Relaxed structures: P-3m1 CaMg2Bi2(0001) on F-43m GaAs(111)B

3 cells of CaMg2Bi2(0001) on 4 of GaAs(111)B, with [01-10] along [10-1]; the film is strained by −2.6% and −2.6% in the plane and +1.7% along its normal. The learned potential PET-MAD placed the film on the substrate, for up to three pairs of terminations. DFT then relaxed up to 6 Å on each side of the interface, with the rest of the substrate held and the rest of the film rigid, and the same atoms of each slab alone.

The interface (28 As, 18 Bi, 9 Ca, 28 Ga and 18 Mg atoms), relaxed in r2SCAN+rVV10:
101
Lattice="7.9899 0 0 -3.9949 6.9194 0 0 0 57.6" pbc="T T F"
Ga 3.992 2.481 6.92
Ga -2.154 5.673 6.92
Ga 2.153 5.671 6.916
As -0.003 0.291 7.004
As -1.746 3.308 7.002
As 1.741 3.31 7.001
As 0 6.915 7.064
Ga 0.002 0.004 9.485
Ga -1.991 3.454 9.485
Ga 1.993 3.455 9.482
Ga 0.003 6.918 9.559
As 1.993 1.155 10.349
As 0.002 4.604 10.349
As 3.996 4.611 10.339
As 6.001 1.155 10.35
Ga 1.998 1.153 12.786
Ga 5.992 1.153 12.786
Ga 0 4.613 12.786
Ga 3.995 4.613 12.786
As 0 2.307 13.601
As 3.995 2.307 13.601
As -1.998 5.766 13.601
As 1.998 5.766 13.601
Ga 0 2.307 16.048
Ga 3.995 2.307 16.048
Ga -1.998 5.766 16.048
Ga 1.998 5.766 16.048
As 0 0 16.863
As 3.995 0 16.863
As -1.997 3.46 16.863
As 1.997 3.46 16.863
Ga 0 0 19.31
Ga 3.995 0 19.31
Ga -1.997 3.46 19.31
Ga 1.997 3.46 19.31
As 1.998 1.153 20.125
As 5.992 1.153 20.125
As 0 4.613 20.125
As 3.995 4.613 20.125
Ga 1.998 1.153 22.572
Ga 5.992 1.153 22.572
Ga 0 4.613 22.572
Ga 3.995 4.613 22.572
As -0.004 2.323 23.389
As 3.982 2.295 23.387
As -1.998 5.766 23.371
As 2.014 5.761 23.384
Ga 4.02 2.231 25.833
Ga -0.085 2.321 25.835
Ga -2.006 5.763 25.808
Ga 2.04 5.838 25.829
As 1.996 3.466 26.605
As 0.049 0.057 26.701
As 5.907 3.479 26.705
As 0.013 6.842 26.699
Mg 0.471 0.821 29.139
Ga 1.999 3.474 29.051
Mg 5.042 3.462 29.145
Mg 0.463 6.101 29.139
Bi 3.222 1.359 30.501
Bi -0.442 3.474 30.502
Bi 3.208 5.568 30.504
Ca 5.993 1.163 32.321
Ca -1.995 5.775 32.318
Ca 1.995 3.461 32.624
Bi 0.647 1.126 34.295
Bi 4.698 3.467 34.292
Bi 0.648 5.805 34.292
Mg 3.331 1.162 35.338
Mg -0.664 3.469 35.338
Mg 3.331 5.775 35.338
Mg 0.667 1.16 37.275
Mg 4.662 3.466 37.275
Mg 0.667 5.773 37.275
Bi 3.331 1.161 38.316
Bi -0.664 3.467 38.316
Bi 3.331 5.774 38.316
Ca 5.994 1.162 40.195
Ca 1.999 3.468 40.195
Ca -1.996 5.775 40.195
Bi 0.668 1.162 42.073
Bi 4.663 3.469 42.073
Bi 0.668 5.775 42.073
Mg 3.331 1.162 43.115
Mg -0.664 3.469 43.115
Mg 3.331 5.775 43.115
Mg 0.667 1.16 45.052
Mg 4.662 3.466 45.052
Mg 0.667 5.773 45.052
Bi 3.331 1.161 46.093
Bi -0.664 3.467 46.093
Bi 3.331 5.774 46.093
Ca 5.997 1.163 47.983
Ca 2.002 3.469 47.983
Ca -1.993 5.776 47.983
Bi 0.666 1.163 49.972
Bi 4.661 3.469 49.972
Bi 0.666 5.776 49.972
Mg 3.327 1.165 50.708
Mg -0.667 3.471 50.708
Mg 3.327 5.778 50.708

The strained slab of P-3m1 CaMg2Bi2(0001) alone (18 Bi, 9 Ca and 18 Mg atoms), relaxed in r2SCAN+rVV10:
45
Lattice="7.9899 0 0 -3.9949 6.9194 0 0 0 34.56" pbc="T T F"
Mg 0.663 1.159 6.766
Mg 4.658 3.462 6.766
Mg 0.662 5.77 6.766
Bi 3.328 1.155 7.501
Bi -0.667 3.462 7.504
Bi 3.328 5.768 7.499
Ca 5.993 1.151 9.491
Ca 1.998 3.459 9.491
Ca -1.997 5.766 9.492
Bi 0.666 1.156 11.381
Bi 4.661 3.463 11.381
Bi 0.666 5.769 11.381
Mg 3.329 1.158 12.424
Mg -0.666 3.465 12.424
Mg 3.329 5.771 12.424
Mg 0.665 1.156 14.362
Mg 4.66 3.462 14.362
Mg 0.665 5.769 14.362
Bi 3.329 1.157 15.402
Bi -0.666 3.463 15.402
Bi 3.329 5.77 15.402
Ca 5.992 1.158 17.281
Ca 1.997 3.464 17.281
Ca -1.998 5.771 17.281
Bi 0.666 1.158 19.159
Bi 4.661 3.465 19.159
Bi 0.666 5.771 19.159
Mg 3.329 1.158 20.201
Mg -0.666 3.465 20.201
Mg 3.329 5.771 20.201
Mg 0.665 1.156 22.139
Mg 4.66 3.462 22.139
Mg 0.665 5.769 22.139
Bi 3.329 1.157 23.179
Bi -0.666 3.463 23.179
Bi 3.329 5.77 23.179
Ca 5.995 1.159 25.069
Ca 2 3.465 25.069
Ca -1.995 5.772 25.069
Bi 0.665 1.159 27.058
Bi 4.659 3.465 27.058
Bi 0.665 5.772 27.058
Mg 3.326 1.161 27.794
Mg -0.669 3.467 27.794
Mg 3.326 5.774 27.794

The interface (28 As, 18 Bi, 9 Ca, 28 Ga and 18 Mg atoms), relaxed in r2SCAN+rVV10:
101
Lattice="7.9899 0 0 -3.9949 6.9194 0 0 0 60.48" pbc="T T F"
As -2.003 5.761 7.229
Ga -2.003 3.704 8.787
Ga -3.782 6.794 8.795
Ga -0.223 6.79 8.797
As 5.984 1.148 9.316
Ga 1.994 3.463 9.671
As 1.994 1.129 9.935
As -0.03 4.619 9.936
As 4.017 4.624 9.939
Ga 5.992 1.155 12.033
Ga 1.997 1.166 12.357
Ga 0.011 4.606 12.357
Ga 3.985 4.607 12.36
As 0 2.307 13.091
As 3.995 2.307 13.091
As -1.998 5.766 13.091
As 1.998 5.766 13.091
Ga 0 2.307 15.537
Ga 3.995 2.307 15.537
Ga -1.998 5.766 15.537
Ga 1.998 5.766 15.537
As 0 0 16.353
As 3.995 0 16.353
As -1.997 3.46 16.353
As 1.997 3.46 16.353
Ga 0 0 18.799
Ga 3.995 0 18.799
Ga -1.997 3.46 18.799
Ga 1.997 3.46 18.799
As 1.998 1.153 19.615
As 5.992 1.153 19.615
As 0 4.613 19.615
As 3.995 4.613 19.615
Ga 1.998 1.153 22.061
Ga 5.992 1.153 22.061
Ga 0 4.613 22.061
Ga 3.995 4.613 22.061
As 0 2.307 22.877
As 3.995 2.307 22.877
As -1.998 5.766 22.877
As 1.998 5.766 22.877
Ga 0.014 2.301 25.328
Ga 3.99 2.311 25.326
Ga -2.018 5.758 25.329
Ga 1.993 5.794 25.328
As -0.002 0.005 26.124
As -1.982 3.447 26.154
As 1.994 3.491 26.152
As -0.027 6.915 26.155
Ga 7.986 0 28.551
Ga 3.972 0.378 28.562
Ga 2.335 3.275 28.554
Ga 5.664 3.27 28.561
As 1.912 1.145 29.585
As 6.04 1.098 29.576
As 4 4.688 29.58
Mg 5.39 0.178 32.043
Mg 1.438 2.2 32.036
Mg 5.158 4.614 32.034
Bi -0.013 4.62 32.668
Bi -0.005 0.008 33.23
Bi 3.986 2.316 33.276
Ca -1.277 2.411 34.899
Ca 2.539 4.625 34.909
Ca -1.29 6.825 34.913
Bi 5.325 0.021 36.85
Bi 1.33 2.298 36.85
Bi 5.3 4.619 36.851
Mg 7.978 0.003 37.882
Mg 3.983 2.31 37.882
Mg -0.012 4.616 37.882
Mg 5.314 0.001 39.819
Mg 1.319 2.307 39.819
Mg 5.314 4.614 39.819
Bi 7.978 0.002 40.86
Bi 3.983 2.308 40.86
Bi -0.012 4.615 40.86
Ca 2.651 0.003 42.738
Ca 6.646 2.309 42.738
Ca 2.651 4.616 42.738
Bi 5.315 0.003 44.616
Bi 1.32 2.309 44.616
Bi 5.315 4.616 44.616
Mg 7.978 0.003 45.658
Mg 3.983 2.31 45.658
Mg -0.012 4.616 45.658
Mg 5.314 0.001 47.596
Mg 1.319 2.307 47.596
Mg 5.314 4.614 47.596
Bi 7.978 0.002 48.636
Bi 3.983 2.308 48.636
Bi -0.012 4.615 48.636
Ca 2.654 0.003 50.526
Ca 6.649 2.31 50.526
Ca 2.654 4.616 50.526
Bi 5.313 0.004 52.516
Bi 1.318 2.31 52.516
Bi 5.313 4.617 52.516
Mg 7.975 0.005 53.252
Mg 3.98 2.312 53.252
Mg -0.015 4.618 53.252
